Relaxed structures: Cmcm Y3Ge4(001) on Fm-3m SrF2(111)

4 cells of Y3Ge4(001) on 6 of SrF2(111), with [100] along [10-1]; the film is strained by +0.4% and −0.2% in the plane and +0.2% along its normal. The learned potential PET-MAD placed the film on the substrate, for up to three pairs of terminations. DFT then relaxed up to 6 Å on each side of the interface, with the rest of the substrate held and the rest of the film rigid, and the same atoms of each slab alone.

The interface (72 F, 32 Ge, 36 Sr and 24 Y atoms), relaxed in r2SCAN+rVV10:
164
Lattice="4.0827 0 0 0 21.2145 0 0 0 48" pbc="T T F"
F 0.004 0.002 7.333
F 2.046 3.538 7.333
F 0.004 7.074 7.333
F 2.046 10.609 7.333
F 0.004 14.145 7.333
F 2.046 17.681 7.333
Sr 2.043 1.178 8.149
Sr 0.002 4.714 8.149
Sr 2.043 8.249 8.149
Sr 0.002 11.785 8.149
Sr 2.043 15.321 8.149
Sr 0.002 18.857 8.149
F 0.004 2.357 8.987
F 2.045 5.893 8.987
F 0.004 9.428 8.987
F 2.045 12.964 8.987
F 0.004 16.5 8.987
F 2.045 20.036 8.987
F 2.043 1.18 10.625
F 0.001 4.716 10.625
F 2.043 8.252 10.625
F 0.001 11.787 10.625
F 2.043 15.323 10.625
F 0.001 18.859 10.625
Sr 4.081 2.357 11.465
Sr 2.039 5.893 11.465
Sr 4.081 9.429 11.465
Sr 2.039 12.965 11.465
Sr 4.081 16.5 11.465
Sr 2.039 20.036 11.465
F 0 0 12.301
F 2.041 3.536 12.301
F 0 7.071 12.301
F 2.041 10.607 12.301
F 0 14.143 12.301
F 2.041 17.679 12.301
F 0 2.357 13.968
F 2.041 5.893 13.968
F 0 9.429 13.968
F 2.041 12.964 13.968
F 0 16.5 13.968
F 2.041 20.036 13.968
Sr 0 0 14.801
Sr 2.041 3.536 14.801
Sr 0 7.071 14.801
Sr 2.041 10.607 14.801
Sr 0 14.143 14.801
Sr 2.041 17.679 14.801
F 2.041 1.179 15.635
F 0 4.714 15.635
F 2.041 8.25 15.635
F 0 11.786 15.635
F 2.041 15.322 15.635
F 0 18.857 15.635
F 0 0 17.301
F 2.041 3.536 17.301
F 0 7.071 17.301
F 2.041 10.607 17.301
F 0 14.143 17.301
F 2.041 17.679 17.301
Sr 2.041 1.179 18.135
Sr 0 4.714 18.135
Sr 2.041 8.25 18.135
Sr 0 11.786 18.135
Sr 2.041 15.322 18.135
Sr 0 18.857 18.135
F 0 2.357 18.968
F 2.041 5.893 18.968
F 0 9.429 18.968
F 2.041 12.964 18.968
F 0 16.5 18.968
F 2.041 20.036 18.968
F 2.041 1.179 20.635
F 0 4.714 20.635
F 2.041 8.25 20.635
F 0 11.786 20.635
F 2.041 15.322 20.635
F 0 18.857 20.635
Sr 4.055 2.381 21.433
Sr 2.07 12.988 21.433
Sr 2.005 5.906 21.5
Sr 4.059 9.398 21.471
Sr 0.037 16.513 21.5
Sr 2.066 20.006 21.471
F 0.044 0.014 22.249
F 1.999 10.62 22.249
F 1.986 3.592 22.293
F 0.057 14.2 22.293
F 4.028 6.995 22.372
F 2.096 17.601 22.372
F 3.947 2.517 23.866
F 3.89 9.24 23.913
F 2.18 13.123 23.865
F 2.242 19.844 23.911
F 1.859 5.961 24.187
F 0.183 16.568 24.187
Sr 4.064 0.106 24.664
Sr 2.062 10.714 24.663
Sr 1.83 3.491 24.774
Sr 0.216 14.097 24.773
F 2.016 1.152 25.036
Sr 3.895 7.066 25.024
F 0.028 11.759 25.039
Sr 2.229 17.671 25.024
F 3.76 4.543 25.925
F 1.488 8.729 25.933
F 2.37 15.15 25.925
F 0.572 19.344 25.937
Ge 1.213 1.738 28.064
Y 3.312 3.922 28.103
Y 1.121 9.042 28.118
Ge 0.846 12.344 28.063
Y 2.829 14.529 28.102
Y 0.942 19.652 28.12
Ge 3.168 6.924 28.262
Ge 2.977 17.532 28.26
Y 3.154 0.89 30.143
Ge 1.166 3.256 30.142
Y 2.99 11.496 30.143
Ge 0.894 13.863 30.141
Ge 3.132 8.573 30.185
Ge 3.013 19.18 30.185
Y 1.11 6.157 30.28
Y 0.952 16.764 30.279
Ge 1.077 1.587 32.19
Ge 0.985 12.194 32.19
Ge 3.112 6.912 32.254
Ge 3.033 17.519 32.253
Y 3.12 3.809 32.395
Y 1.052 9.138 32.401
Y 3.025 14.416 32.395
Y 1.01 19.745 32.401
Ge 3.073 0.364 33.751
Ge 1.032 5.668 33.751
Ge 3.073 10.972 33.751
Ge 1.032 16.275 33.751
Y 1.03 2.131 35.125
Y 3.072 7.435 35.125
Y 1.03 12.738 35.125
Y 3.072 18.042 35.125
Ge 3.072 4.37 35.308
Ge 1.031 9.673 35.308
Ge 3.072 14.977 35.308
Ge 1.031 20.281 35.308
Y 1.031 5.14 37.255
Y 3.072 10.443 37.255
Y 1.031 15.747 37.255
Y 3.072 21.051 37.255
Ge 3.071 2.7 37.353
Ge 1.03 8.003 37.353
Ge 3.071 13.307 37.353
Ge 1.03 18.61 37.353
Ge 3.07 4.383 39.278
Ge 1.029 9.686 39.278
Ge 3.07 14.99 39.278
Ge 1.029 20.294 39.278
Y 1.027 2.088 39.511
Y 3.068 7.391 39.511
Y 1.027 12.695 39.511
Y 3.068 17.998 39.511
Ge 1.028 5.057 40.612
Ge 3.07 10.36 40.612
Ge 1.028 15.664 40.612
Ge 3.07 20.967 40.612

The strained slab of Cmcm Y3Ge4(001) alone (32 Ge and 24 Y atoms), relaxed in r2SCAN+rVV10:
56
Lattice="4.0827 0 0 0 21.2145 0 0 0 25.6" pbc="T T F"
Ge 1.038 1.696 6.567
Y 3.079 3.819 6.584
Ge 3.08 7 6.567
Y 1.038 9.123 6.584
Ge 1.039 12.304 6.566
Y 3.081 14.427 6.584
Ge 3.08 17.607 6.567
Y 1.038 19.73 6.584
Y 3.079 0.881 8.63
Ge 1.038 3.268 8.589
Y 1.038 6.185 8.63
Ge 3.08 8.571 8.589
Y 3.08 11.488 8.63
Ge 1.039 13.875 8.589
Y 1.038 16.792 8.63
Ge 3.08 19.179 8.589
Ge 1.038 1.6 10.649
Ge 3.08 6.903 10.649
Ge 1.039 12.207 10.649
Ge 3.08 17.511 10.649
Y 3.08 3.829 10.811
Y 1.038 9.132 10.812
Y 3.08 14.436 10.811
Y 1.038 19.74 10.812
Ge 3.08 0.355 12.173
Ge 1.039 5.659 12.173
Ge 3.08 10.962 12.173
Ge 1.039 16.266 12.173
Y 1.038 2.122 13.546
Y 3.079 7.426 13.546
Y 1.038 12.729 13.546
Y 3.079 18.033 13.546
Ge 3.079 4.36 13.73
Ge 1.038 9.664 13.73
Ge 3.079 14.967 13.73
Ge 1.038 20.271 13.73
Y 1.038 5.13 15.677
Y 3.079 10.434 15.677
Y 1.038 15.737 15.677
Y 3.079 21.041 15.677
Ge 3.079 2.69 15.775
Ge 1.037 7.994 15.775
Ge 3.079 13.297 15.775
Ge 1.037 18.601 15.775
Ge 3.077 4.373 17.699
Ge 1.036 9.677 17.699
Ge 3.077 14.98 17.699
Ge 1.036 20.284 17.699
Y 1.034 2.078 17.932
Y 3.076 7.382 17.932
Y 1.034 12.685 17.932
Y 3.076 17.989 17.932
Ge 1.036 5.047 19.033
Ge 3.077 10.351 19.033
Ge 1.036 15.654 19.033
Ge 3.077 20.958 19.033

The interface (72 F, 32 Ge, 36 Sr and 24 Y atoms), relaxed in r2SCAN+rVV10:
164
Lattice="4.0827 0 0 0 21.2145 0 0 0 46.08" pbc="T T F"
F 0.004 0.002 6.528
F 2.046 3.538 6.528
F 0.004 7.074 6.528
F 2.046 10.609 6.528
F 0.004 14.145 6.528
F 2.046 17.681 6.528
Sr 2.043 1.178 7.343
Sr 0.002 4.714 7.343
Sr 2.043 8.249 7.343
Sr 0.002 11.785 7.343
Sr 2.043 15.321 7.343
Sr 0.002 18.857 7.343
F 0.004 2.357 8.182
F 2.045 5.893 8.182
F 0.004 9.428 8.182
F 2.045 12.964 8.182
F 0.004 16.5 8.182
F 2.045 20.036 8.182
F 2.043 1.18 9.82
F 0.001 4.716 9.82
F 2.043 8.252 9.82
F 0.001 11.787 9.82
F 2.043 15.323 9.82
F 0.001 18.859 9.82
Sr 4.081 2.357 10.659
Sr 2.039 5.893 10.659
Sr 4.081 9.429 10.659
Sr 2.039 12.965 10.659
Sr 4.081 16.5 10.659
Sr 2.039 20.036 10.659
F 0 0 11.496
F 2.041 3.536 11.496
F 0 7.071 11.496
F 2.041 10.607 11.496
F 0 14.143 11.496
F 2.041 17.679 11.496
F 0 2.357 13.163
F 2.041 5.893 13.163
F 0 9.429 13.163
F 2.041 12.964 13.163
F 0 16.5 13.163
F 2.041 20.036 13.163
Sr 0 0 13.996
Sr 2.041 3.536 13.996
Sr 0 7.071 13.996
Sr 2.041 10.607 13.996
Sr 0 14.143 13.996
Sr 2.041 17.679 13.996
F 2.041 1.179 14.83
F 0 4.714 14.83
F 2.041 8.25 14.83
F 0 11.786 14.83
F 2.041 15.322 14.83
F 0 18.857 14.83
F 0 0 16.497
F 2.041 3.536 16.497
F 0 7.071 16.497
F 2.041 10.607 16.497
F 0 14.143 16.497
F 2.041 17.679 16.497
Sr 2.041 1.179 17.33
Sr 0 4.714 17.33
Sr 2.041 8.25 17.33
Sr 0 11.786 17.33
Sr 2.041 15.322 17.33
Sr 0 18.857 17.33
F 0 2.357 18.163
F 2.041 5.893 18.163
F 0 9.429 18.163
F 2.041 12.964 18.163
F 0 16.5 18.163
F 2.041 20.036 18.163
F 2.041 1.179 19.83
F 0 4.714 19.83
F 2.041 8.25 19.83
F 0 11.786 19.83
F 2.041 15.322 19.83
F 0 18.857 19.83
Sr 4.066 9.439 20.634
Sr 2.058 20.044 20.636
Sr 0.003 2.372 20.658
Sr 2.075 5.873 20.69
Sr 2.041 12.979 20.658
Sr 4.047 16.48 20.694
F 0.037 0.072 21.445
F 2.005 10.677 21.444
F 0.055 7.072 21.471
F 1.982 17.681 21.474
F 2.039 3.437 21.564
F 0.007 14.04 21.563
F 2.364 5.6 23.144
F 3.988 9.708 23.059
F 3.72 16.188 23.141
F 2.138 20.32 23.063
F 0.059 2.43 23.365
F 1.986 13.032 23.363
F 2.016 8.239 23.694
F 0.033 18.844 23.66
Sr 4.065 7.196 23.899
Sr 1.903 10.583 23.889
Sr 2.067 17.81 23.907
Sr 0.139 21.194 23.889
Sr 2.079 3.486 24.168
Sr 4.05 14.087 24.167
F 2.326 0.998 25.168
F 3.788 11.602 25.174
F 0.752 5.348 25.306
F 1.24 15.979 25.308
Ge 1.127 8.964 26.892
Ge 0.875 19.576 26.888
Y 2.864 0.561 27.342
Ge 3.016 3.586 27.286
Y 3.224 11.167 27.344
Ge 3.065 14.198 27.274
Y 1.023 5.77 27.456
Y 0.975 16.383 27.457
Ge 3.129 7.967 28.128
Ge 2.955 18.581 28.124
Ge 0.934 2.5 28.528
Ge 1.066 13.115 28.516
Y 1.033 9.274 30.058
Y 0.968 19.884 30.056
Y 3.024 3.978 30.218
Y 3.059 14.585 30.213
Ge 3.021 0.834 30.383
Ge 0.988 6.18 30.408
Ge 3.061 11.441 30.383
Ge 1.01 16.787 30.408
Y 0.999 1.688 32.333
Ge 1 4.567 32.331
Y 3.04 6.991 32.333
Ge 3.042 9.871 32.331
Y 0.999 12.295 32.333
Ge 1 15.174 32.331
Y 3.04 17.599 32.333
Ge 3.042 20.478 32.331
Ge 3.04 0.925 34.334
Ge 0.999 6.228 34.334
Ge 3.04 11.532 34.334
Ge 0.999 16.835 34.334
Y 3.043 3.993 34.517
Y 1.002 9.297 34.517
Y 3.043 14.6 34.517
Y 1.002 19.904 34.517
Ge 1.003 2.235 35.927
Ge 3.045 7.539 35.927
Ge 1.003 12.842 35.927
Ge 3.045 18.146 35.927
Y 3.043 0.452 37.277
Y 1.002 5.756 37.277
Y 3.043 11.059 37.277
Y 1.002 16.363 37.277
Ge 3.043 3.516 37.447
Ge 1.002 8.819 37.447
Ge 3.043 14.123 37.447
Ge 1.002 19.427 37.447
Y 1.002 2.798 39.437
Y 3.043 8.101 39.437
Y 1.002 13.405 39.437
Y 3.043 18.709 39.437
Ge 3.038 5.017 39.497
Ge 0.997 10.32 39.497
Ge 3.038 15.624 39.497
Ge 0.997 20.928 39.497

The strained slab of Cmcm Y3Ge4(001) alone (32 Ge and 24 Y atoms), relaxed in r2SCAN+rVV10:
56
Lattice="4.0827 0 0 0 21.2145 0 0 0 25.6" pbc="T T F"
Ge 3.042 3.795 6.521
Ge 1.001 9.099 6.521
Ge 3.042 14.402 6.521
Ge 1.001 19.706 6.521
Y 3.042 0.624 7.079
Y 1 5.927 7.079
Y 3.042 11.231 7.079
Y 1 16.535 7.079
Ge 1 2.772 7.716
Ge 3.042 8.075 7.716
Ge 1 13.379 7.716
Ge 3.042 18.683 7.716
Y 3.042 3.99 9.694
Y 1 9.293 9.694
Y 3.042 14.597 9.694
Y 1 19.901 9.694
Ge 3.04 0.89 9.963
Ge 0.999 6.193 9.963
Ge 3.04 11.497 9.963
Ge 0.999 16.801 9.963
Y 0.999 1.688 11.882
Ge 1 4.567 11.88
Y 3.04 6.991 11.882
Ge 3.042 9.871 11.88
Y 0.999 12.295 11.882
Ge 1 15.175 11.88
Y 3.04 17.599 11.882
Ge 3.042 20.478 11.88
Ge 3.04 0.925 13.884
Ge 0.998 6.228 13.884
Ge 3.04 11.532 13.884
Ge 0.998 16.836 13.884
Y 3.043 3.993 14.066
Y 1.001 9.297 14.066
Y 3.043 14.601 14.066
Y 1.001 19.904 14.066
Ge 1.003 2.236 15.476
Ge 3.044 7.539 15.476
Ge 1.003 12.843 15.476
Ge 3.044 18.146 15.476
Y 3.043 0.452 16.826
Y 1.001 5.756 16.826
Y 3.043 11.06 16.826
Y 1.001 16.363 16.826
Ge 3.043 3.516 16.997
Ge 1.002 8.82 16.997
Ge 3.043 14.123 16.997
Ge 1.002 19.427 16.997
Y 1.002 2.798 18.986
Ge 3.038 5.017 19.047
Y 3.043 8.102 18.986
Ge 0.996 10.321 19.047
Y 1.002 13.405 18.986
Ge 3.038 15.624 19.047
Y 3.043 18.709 18.986
Ge 0.996 20.928 19.047

The interface (72 F, 32 Ge, 36 Sr and 24 Y atoms), relaxed in r2SCAN+rVV10:
164
Lattice="4.0827 0 0 0 21.2145 0 0 0 46.08" pbc="T T F"
F 0.004 0.002 6.69
F 2.046 3.538 6.69
F 0.004 7.074 6.69
F 2.046 10.609 6.69
F 0.004 14.145 6.69
F 2.046 17.681 6.69
Sr 2.043 1.178 7.505
Sr 0.002 4.714 7.505
Sr 2.043 8.249 7.505
Sr 0.002 11.785 7.505
Sr 2.043 15.321 7.505
Sr 0.002 18.857 7.505
F 0.004 2.357 8.344
F 2.045 5.893 8.344
F 0.004 9.428 8.344
F 2.045 12.964 8.344
F 0.004 16.5 8.344
F 2.045 20.036 8.344
F 2.043 1.18 9.982
F 0.001 4.716 9.982
F 2.043 8.252 9.982
F 0.001 11.787 9.982
F 2.043 15.323 9.982
F 0.001 18.859 9.982
Sr 4.081 2.357 10.821
Sr 2.039 5.893 10.821
Sr 4.081 9.429 10.821
Sr 2.039 12.965 10.821
Sr 4.081 16.5 10.821
Sr 2.039 20.036 10.821
F 0 0 11.658
F 2.041 3.536 11.658
F 0 7.071 11.658
F 2.041 10.607 11.658
F 0 14.143 11.658
F 2.041 17.679 11.658
F 0 2.357 13.325
F 2.041 5.893 13.325
F 0 9.429 13.325
F 2.041 12.964 13.325
F 0 16.5 13.325
F 2.041 20.036 13.325
Sr 0 0 14.158
Sr 2.041 3.536 14.158
Sr 0 7.071 14.158
Sr 2.041 10.607 14.158
Sr 0 14.143 14.158
Sr 2.041 17.679 14.158
F 2.041 1.179 14.992
F 0 4.714 14.992
F 2.041 8.25 14.992
F 0 11.786 14.992
F 2.041 15.322 14.992
F 0 18.857 14.992
F 0 0 16.658
F 2.041 3.536 16.658
F 0 7.071 16.658
F 2.041 10.607 16.658
F 0 14.143 16.658
F 2.041 17.679 16.658
Sr 2.041 1.179 17.492
Sr 0 4.714 17.492
Sr 2.041 8.25 17.492
Sr 0 11.786 17.492
Sr 2.041 15.322 17.492
Sr 0 18.857 17.492
F 0 2.357 18.325
F 2.041 5.893 18.325
F 0 9.429 18.325
F 2.041 12.964 18.325
F 0 16.5 18.325
F 2.041 20.036 18.325
F 2.041 1.179 19.992
F 0 4.714 19.992
F 2.041 8.25 19.992
F 0 11.786 19.992
F 2.041 15.322 19.992
F 0 18.857 19.992
Sr 4.077 2.338 20.814
Sr 2.068 5.923 20.797
Sr 0.021 9.443 20.844
Sr 2.046 12.926 20.823
Sr 4.047 16.515 20.816
Sr 2.023 20.041 20.851
F 2.028 3.513 21.594
F 0.056 7.136 21.644
F 0.012 14.143 21.622
F 2.073 10.548 21.684
F 1.964 17.753 21.687
F 4.057 21.125 21.768
F 2.184 5.983 23.195
F 3.985 2.153 23.287
F 2.138 12.734 23.286
F 3.9 16.675 23.252
F 0.109 9.601 23.432
F 1.944 20.123 23.578
Sr 2.148 3.637 24.013
Sr 3.976 14.169 24.045
Sr 0.179 7.073 24.124
Sr 1.808 17.617 24.189
Sr 2.132 10.536 24.333
F 1.895 15.285 24.322
Sr 3.992 0.044 24.379
F 0.143 4.706 24.366
F 2.27 8.136 24.931
F 1.388 1.817 25.54
F 0.77 12.44 25.608
F 3.671 18.291 25.588
Ge 3.021 4.764 26.965
Ge 0.837 9.448 27.137
Ge 3.13 15.133 27.057
Ge 1.279 20.155 27.135
Y 1.204 2.238 27.737
Y 0.94 12.785 27.791
Y 3.275 18.082 27.844
Ge 3.277 0.102 28.056
Y 2.952 7.506 28.111
Ge 2.927 10.636 28.079
Ge 0.984 5.132 28.418
Ge 1.109 15.813 28.352
Ge 3.134 1.53 30.151
Ge 0.991 6.854 30.222
Ge 3.073 12.128 30.185
Ge 1.112 17.468 30.188
Y 1.107 20.383 30.246
Y 3.064 4.39 30.323
Y 0.994 9.768 30.277
Y 3.112 15.003 30.319
Ge 1.046 5.205 32.233
Ge 3.088 10.508 32.233
Ge 1.046 15.812 32.233
Ge 3.088 21.116 32.233
Y 1.049 2.136 32.415
Y 3.091 7.44 32.415
Y 1.049 12.743 32.415
Y 3.091 18.047 32.415
Ge 3.091 3.908 33.789
Ge 1.049 9.211 33.789
Ge 3.091 14.515 33.789
Ge 1.049 19.819 33.789
Y 3.09 0.389 35.162
Y 1.049 5.692 35.162
Y 3.09 10.996 35.162
Y 1.049 16.299 35.162
Ge 1.047 2.626 35.318
Ge 3.089 7.93 35.318
Ge 1.047 13.234 35.318
Ge 3.089 18.537 35.318
Y 3.092 3.352 37.343
Y 1.05 8.655 37.343
Y 3.092 13.959 37.343
Y 1.05 19.263 37.343
Ge 1.049 0.965 37.371
Ge 3.09 6.269 37.371
Ge 1.049 11.572 37.371
Ge 3.09 16.876 37.371
Y 3.09 0.426 39.396
Ge 1.05 2.565 39.393
Y 1.049 5.73 39.396
Ge 3.091 7.868 39.393
Y 3.09 11.034 39.396
Ge 1.05 13.172 39.393
Y 1.049 16.337 39.396
Ge 3.091 18.476 39.393

The strained slab of Cmcm Y3Ge4(001) alone (32 Ge and 24 Y atoms), relaxed in r2SCAN+rVV10:
56
Lattice="4.0827 0 0 0 21.2145 0 0 0 25.6" pbc="T T F"
Ge 3.064 4.225 6.655
Ge 1.023 9.528 6.655
Ge 3.064 14.832 6.655
Ge 1.023 20.136 6.655
Y 1.023 2.165 7.736
Ge 1.023 5.268 7.73
Y 3.065 7.469 7.736
Ge 3.064 10.571 7.73
Y 1.023 12.772 7.736
Ge 1.023 15.875 7.73
Y 3.065 18.076 7.736
Ge 3.064 21.179 7.73
Ge 3.065 1.504 9.852
Y 3.064 4.402 9.931
Ge 1.024 6.808 9.852
Y 1.023 9.706 9.931
Ge 3.065 12.112 9.852
Y 3.064 15.009 9.931
Ge 1.024 17.415 9.852
Y 1.023 20.313 9.931
Ge 1.022 5.196 11.871
Ge 3.063 10.499 11.871
Ge 1.022 15.803 11.871
Ge 3.063 21.106 11.871
Y 1.025 2.127 12.054
Y 3.066 7.431 12.054
Y 1.025 12.734 12.054
Y 3.066 18.038 12.054
Ge 3.066 3.898 13.428
Ge 1.025 9.202 13.428
Ge 3.066 14.506 13.428
Ge 1.025 19.809 13.428
Y 3.066 0.379 14.8
Y 1.024 5.683 14.8
Y 3.066 10.986 14.8
Y 1.024 16.29 14.8
Ge 1.023 2.617 14.957
Ge 3.064 7.921 14.957
Ge 1.023 13.224 14.957
Ge 3.064 18.528 14.957
Ge 1.025 0.956 17.01
Y 3.067 3.342 16.981
Ge 3.066 6.259 17.01
Y 1.026 8.646 16.981
Ge 1.025 11.563 17.01
Y 3.067 13.95 16.981
Ge 3.066 16.867 17.01
Y 1.026 19.253 16.981
Y 3.066 0.417 19.034
Ge 1.026 2.555 19.032
Y 1.024 5.721 19.034
Ge 3.067 7.859 19.032
Y 3.066 11.024 19.034
Ge 1.026 13.162 19.032
Y 1.024 16.328 19.034
Ge 3.067 18.466 19.032
